Relaxed surfaces of Fe8Ni (I4/mmm)

Miller indices refer to the conventional cell with roughly a = 8.4 Å, c = 2.8 Å. A slab's termination, or an adsorbate's site, needn't be the most stable one. Unless it was free, the lattice is the bulk crystal's, which may come from another functional.

A (301) slab (48 Fe and 6 Ni atoms, net moment 122.7 μB), relaxed in PBEsol:
54
Lattice="7.287 0 0 2.4589 6.8596 0 0 0 24.0756" pbc="T T F"
Fe 0.021 0.015 7.099
Fe 2.455 0.01 7.057
Fe 4.879 0.017 7.114
Fe 0.838 2.308 7.057
Fe 5.692 2.314 7.072
Fe 1.663 4.587 7.114
Fe 4.099 4.577 7.072
Fe 6.527 4.594 7.116
Ni 3.266 2.299 7.161
Ni 1.642 1.156 9.045
Fe 6.497 1.161 9.037
Fe 3.285 5.724 9.037
Fe 4.076 1.15 9.058
Fe 2.458 3.449 9.058
Fe 4.893 3.444 9.063
Fe 7.321 3.435 9.057
Fe 5.704 5.733 9.057
Fe 8.14 5.729 9.067
Ni 0.003 0.002 11.031
Fe 5.68 2.285 11.047
Fe 4.067 4.576 11.047
Fe 2.434 0.001 11.051
Fe 4.854 0.001 11.053
Fe 0.823 2.291 11.051
Fe 3.249 2.287 11.051
Fe 1.639 4.569 11.053
Fe 6.497 4.573 11.053
Fe 1.609 1.133 13.023
Fe 4.039 1.13 13.029
Fe 6.468 1.136 13.023
Fe 2.427 3.421 13.029
Fe 4.857 3.419 13.025
Fe 7.284 3.415 13.025
Fe 3.252 5.705 13.023
Fe 5.672 5.705 13.025
Ni 8.104 5.704 13.045
Fe 3.213 2.262 15.013
Fe 5.649 2.257 15.018
Fe 8.073 2.271 15.018
Fe 8.897 4.545 15.038
Fe 4.031 4.556 15.018
Ni 6.465 4.55 15.031
Fe 4.862 6.833 15.018
Fe 7.28 6.841 15.038
Fe 9.712 6.836 15.008
Ni 4.84 3.407 16.915
Fe 1.579 1.112 16.96
Fe 4.008 1.129 17.003
Fe 6.444 1.118 16.962
Fe 2.415 3.392 17.003
Fe 7.269 3.398 17.019
Fe 3.227 5.688 16.962
Fe 5.651 5.696 17.019
Fe 8.085 5.691 16.976

A (110) slab (16 Fe and 2 Ni atoms, net moment 41.1 μB), relaxed in PBEsol with the first 6 atoms held:
18
Lattice="2.822 0 0 1.411 5.9315 0 0 0 24.0255" pbc="T T F"
Ni 0 0 11.024
Fe 1.411 1.982 11.024
Fe 2.822 3.95 11.024
Fe 1.411 0 13.006
Fe 2.822 1.977 13.001
Fe 1.411 3.954 13.001
Fe 0 0 7.071
Fe 1.411 1.983 7.104
Fe 2.822 3.948 7.104
Fe 1.411 0 9.021
Fe 2.822 1.973 9.053
Fe 1.411 3.958 9.053
Fe 0 0 14.991
Fe 1.411 1.987 14.993
Fe 2.822 3.945 14.993
Ni 1.411 0 16.872
Fe 2.822 1.97 16.982
Fe 1.411 3.961 16.982

A (101) slab (32 Fe and 4 Ni atoms, net moment 83.9 μB), relaxed in PBEsol:
36
Lattice="6.097 0 0 0.3265 6.0882 0 0 0 23.9474" pbc="T T F"
Fe 2.319 0.25 7.162
Fe 0.374 2.302 7.162
Fe 4.619 4.378 7.152
Ni 0.023 0.022 7.925
Fe 4.184 2.059 7.923
Fe 2.28 4.067 7.923
Fe 1.943 1.842 8.868
Fe 6.128 3.867 8.857
Fe 4.19 5.912 8.857
Fe 5.762 1.61 9.72
Fe 3.855 3.654 9.734
Fe 1.917 5.668 9.72
Fe 3.524 1.414 10.652
Fe 1.601 3.443 10.652
Ni 5.77 5.469 10.66
Fe 1.267 1.201 11.515
Fe 5.444 3.222 11.52
Fe 3.508 5.263 11.52
Fe 5.117 1.01 12.427
Fe 3.197 3.03 12.432
Fe 1.282 5.056 12.427
Fe 2.864 0.788 13.295
Fe 0.941 2.817 13.295
Ni 5.118 4.851 13.288
Fe 0.609 0.577 14.213
Fe 4.799 2.621 14.228
Fe 2.874 4.652 14.228
Fe 4.433 0.364 15.091
Fe 2.521 2.389 15.079
Fe 0.601 4.407 15.091
Fe 2.185 0.164 16.025
Fe 0.281 2.173 16.025
Ni 4.441 4.209 16.023
Fe 4.09 1.929 16.786
Fe 2.146 3.981 16.786
Fe 6.269 5.942 16.795

A (411) slab (56 Fe and 7 Ni atoms, net moment 144.5 μB), relaxed in PBEsol with the first 21 atoms held:
63
Lattice="7.287 0 0 3.1888 8.2559 0 0 0 25.1438" pbc="T T F"
Fe 3.189 5.418 10.918
Fe 5.618 5.415 10.921
Fe 8.047 5.415 10.92
Fe 1.576 3.194 11.469
Ni 4.008 3.196 11.471
Fe 6.441 3.197 11.473
Fe 2.399 0.976 12.021
Fe 4.828 0.973 12.024
Fe 7.257 0.976 12.021
Fe 3.979 7.013 12.571
Fe 6.407 7.013 12.571
Fe 8.837 7.016 12.568
Ni 2.369 4.793 13.121
Fe 4.802 4.795 13.123
Fe 7.224 4.792 13.119
Fe 3.189 2.571 13.674
Fe 5.618 2.574 13.671
Fe 8.047 2.574 13.671
Fe 1.579 0.355 14.221
Fe 4.008 0.358 14.218
Fe 6.438 0.355 14.221
Fe 3.1 4.423 7.161
Fe 5.534 4.439 7.167
Fe 7.961 4.437 7.184
Fe 6.427 2.23 7.609
Fe 1.566 2.238 7.657
Fe 3.99 2.219 7.658
Fe 5.595 8.242 8.138
Fe 8.03 8.232 8.121
Ni 7.266 0.027 8.233
Fe 4.043 6.084 8.65
Fe 6.486 6.067 8.7
Fe 8.911 6.056 8.703
Fe 2.385 3.82 9.292
Fe 4.808 3.825 9.274
Fe 7.233 3.812 9.29
Fe 0.79 1.592 9.811
Fe 3.213 1.578 9.803
Ni 5.643 1.584 9.797
Fe 4.815 7.625 10.364
Fe 7.241 7.639 10.354
Fe 9.664 7.619 10.362
Fe 3.144 6.401 14.795
Fe 5.57 6.396 14.788
Ni 7.994 6.398 14.79
Fe 3.985 4.179 15.324
Fe 6.42 4.183 15.328
Fe 8.843 4.18 15.336
Fe 7.247 1.946 15.849
Fe 2.402 1.952 15.85
Fe 4.826 1.946 15.858
Fe 3.904 7.958 16.476
Ni 6.34 7.973 16.452
Fe 8.769 7.967 16.48
Fe 2.354 5.743 16.982
Fe 4.781 5.759 16.961
Fe 7.212 5.775 17.005
Fe 3.217 3.527 17.489
Fe 5.631 3.533 17.49
Fe 8.056 3.544 17.506
Ni 1.68 1.357 17.908
Fe 4.11 1.313 17.983
Fe 6.548 1.326 17.988

A (310) slab (32 Fe and 4 Ni atoms, net moment 83.7 μB), relaxed in PBEsol:
36
Lattice="2.822 0 0 1.411 13.2631 0 0 0 23.8702" pbc="T T F"
Fe 1.411 3.655 7.143
Fe 2.822 8.121 7.164
Fe 1.411 12.474 7.177
Fe 2.822 1.802 7.91
Fe 1.411 6.257 7.906
Ni 2.822 10.625 7.932
Fe 2.822 4.453 8.825
Fe 1.411 0.044 8.852
Fe 1.411 8.882 8.873
Fe 1.411 2.667 9.712
Fe 2.822 7.065 9.698
Fe 1.411 11.489 9.698
Fe 2.822 0.897 10.627
Ni 1.411 5.305 10.631
Fe 2.822 9.727 10.636
Fe 2.822 3.53 11.488
Fe 1.411 7.948 11.489
Fe 2.822 12.377 11.476
Fe 1.411 1.776 12.383
Fe 2.822 6.191 12.394
Fe 1.411 10.62 12.381
Ni 0 0 13.239
Fe 1.411 4.408 13.244
Fe 2.822 8.842 13.235
Fe 2.822 2.638 14.158
Fe 1.411 7.079 14.172
Fe 2.822 11.503 14.172
Fe 1.411 0.852 15.045
Fe 2.822 5.262 15.018
Fe 1.411 9.687 14.997
Ni 2.822 7.943 15.938
Fe 1.411 3.503 15.961
Fe 1.411 12.311 15.964
Fe 2.822 1.651 16.727
Fe 1.411 6.095 16.693
Fe 2.822 10.447 16.707

A (211) slab (40 Fe and 5 Ni atoms, net moment 103.4 μB), relaxed in PBEsol with the first 15 atoms held:
45
Lattice="6.097 0 0 -0.9796 7.2208 0 0 0 24.6673" pbc="T T F"
Fe 1.924 1.885 10.831
Fe 1.597 4.292 10.831
Fe 1.275 6.7 10.832
Ni 0 0 11.583
Fe -0.327 2.411 11.58
Fe -0.653 4.81 11.585
Fe 3.843 0.521 12.334
Fe 3.52 2.929 12.334
Fe 3.194 5.336 12.335
Fe 1.601 1.044 13.087
Fe 1.271 3.451 13.086
Fe 0.944 5.857 13.086
Ni 5.444 1.566 13.838
Fe 5.117 3.976 13.835
Fe 4.791 6.376 13.84
Fe 0.68 1.558 7.15
Fe 0.036 6.345 7.142
Ni 0.339 3.931 7.202
Fe 4.497 2.158 7.845
Fe 4.184 4.57 7.804
Fe 3.867 6.979 7.827
Fe 2.584 0.363 8.537
Fe 1.955 5.175 8.501
Fe 2.278 2.773 8.551
Fe 0.334 0.83 9.322
Fe 0.005 3.233 9.332
Ni -0.327 5.655 9.352
Fe 4.171 1.364 10.074
Fe 3.844 3.776 10.068
Fe 3.506 6.176 10.059
Fe 3.197 2.085 14.595
Fe 2.872 4.491 14.596
Fe 2.549 6.905 14.589
Fe 1.259 0.23 15.323
Fe 0.949 2.639 15.334
Fe 0.613 5.041 15.323
Fe 5.108 0.656 16.142
Ni 4.782 3.08 16.122
Fe 4.449 5.497 16.131
Fe 2.869 1.28 16.817
Fe 2.209 6.102 16.824
Fe 2.555 3.7 16.859
Fe 0.625 1.885 17.474
Fe 0.284 4.299 17.488
Fe -0.062 6.702 17.502

A (321) slab (48 Fe and 6 Ni atoms, net moment 123.8 μB), relaxed in PBEsol with the first 24 atoms held:
54
Lattice="6.097 0 0 -1.6327 9.0713 0 0 0 24.3132" pbc="T T F"
Fe 1.601 1.386 10.063
Fe 5.117 4.411 10.059
Fe 2.541 7.432 10.062
Ni 5.444 2.077 10.66
Fe 2.867 5.101 10.66
Fe 0.291 8.125 10.661
Fe 3.19 2.769 11.258
Fe 0.618 5.794 11.259
Fe 4.138 8.814 11.262
Fe 3.52 0.438 11.857
Fe 0.948 3.463 11.858
Fe 4.464 6.489 11.854
Fe 1.271 1.13 12.456
Ni 4.791 4.154 12.456
Fe 2.214 7.178 12.455
Fe 5.117 1.82 13.057
Fe 2.537 4.846 13.053
Fe -0.035 7.871 13.054
Fe 3.811 8.566 13.649
Fe 2.867 2.515 13.652
Fe 0.295 5.54 13.653
Fe 3.194 0.184 14.25
Fe 0.618 3.208 14.251
Ni 4.138 6.231 14.251
Fe 4.154 0.963 7.223
Fe 1.595 3.963 7.217
Ni -1.006 6.935 7.259
Fe 1.888 1.615 7.741
Fe -0.687 4.631 7.696
Fe 2.843 7.658 7.706
Fe -0.293 2.358 8.301
Fe 3.205 5.37 8.317
Fe 0.635 8.386 8.263
Ni 0.015 0.011 8.746
Fe 3.532 3.028 8.787
Fe 0.963 6.051 8.792
Fe 3.856 0.69 9.476
Fe 1.272 3.721 9.485
Fe 4.794 6.747 9.483
Fe 0.936 0.866 14.826
Fe 4.457 3.881 14.846
Fe 1.869 6.912 14.826
Fe 2.221 4.597 15.533
Fe 4.798 1.566 15.555
Fe -0.344 7.626 15.575
Fe 2.508 2.227 15.997
Fe -0.071 5.252 15.987
Ni 3.476 8.277 15.979
Fe 0.355 2.993 16.618
Fe 3.876 6.019 16.633
Fe 1.311 9.058 16.625
Fe 0.638 0.604 17.092
Fe 4.125 3.629 17.098
Fe 1.528 6.63 17.07

A (100) slab (24 Fe and 3 Ni atoms, net moment 62.1 μB), relaxed in PBEsol with the first 9 atoms held:
27
Lattice="2.822 0 0 0 8.3884 0 0 0 25.3248" pbc="T T F"
Fe 1.411 1.401 11.268
Fe 1.411 4.194 11.264
Fe 1.411 6.987 11.268
Fe 0 0 12.663
Fe 0 2.793 12.66
Fe 0 5.595 12.66
Fe 1.411 1.398 14.061
Ni 1.411 4.194 14.061
Fe 1.411 6.991 14.061
Fe 0 0 7.104
Fe 0 2.779 7.113
Fe 0 5.609 7.113
Fe 1.411 1.404 8.442
Fe 1.411 6.984 8.442
Fe 1.411 4.194 8.468
Ni 0 0 9.874
Fe 0 2.793 9.881
Fe 0 5.595 9.881
Fe 0 0 15.44
Fe 0 2.794 15.464
Fe 0 5.595 15.464
Fe 1.411 1.394 16.88
Fe 1.411 4.194 16.869
Fe 1.411 6.994 16.88
Ni 0 0 18.175
Fe 0 2.758 18.209
Fe 0 5.63 18.209
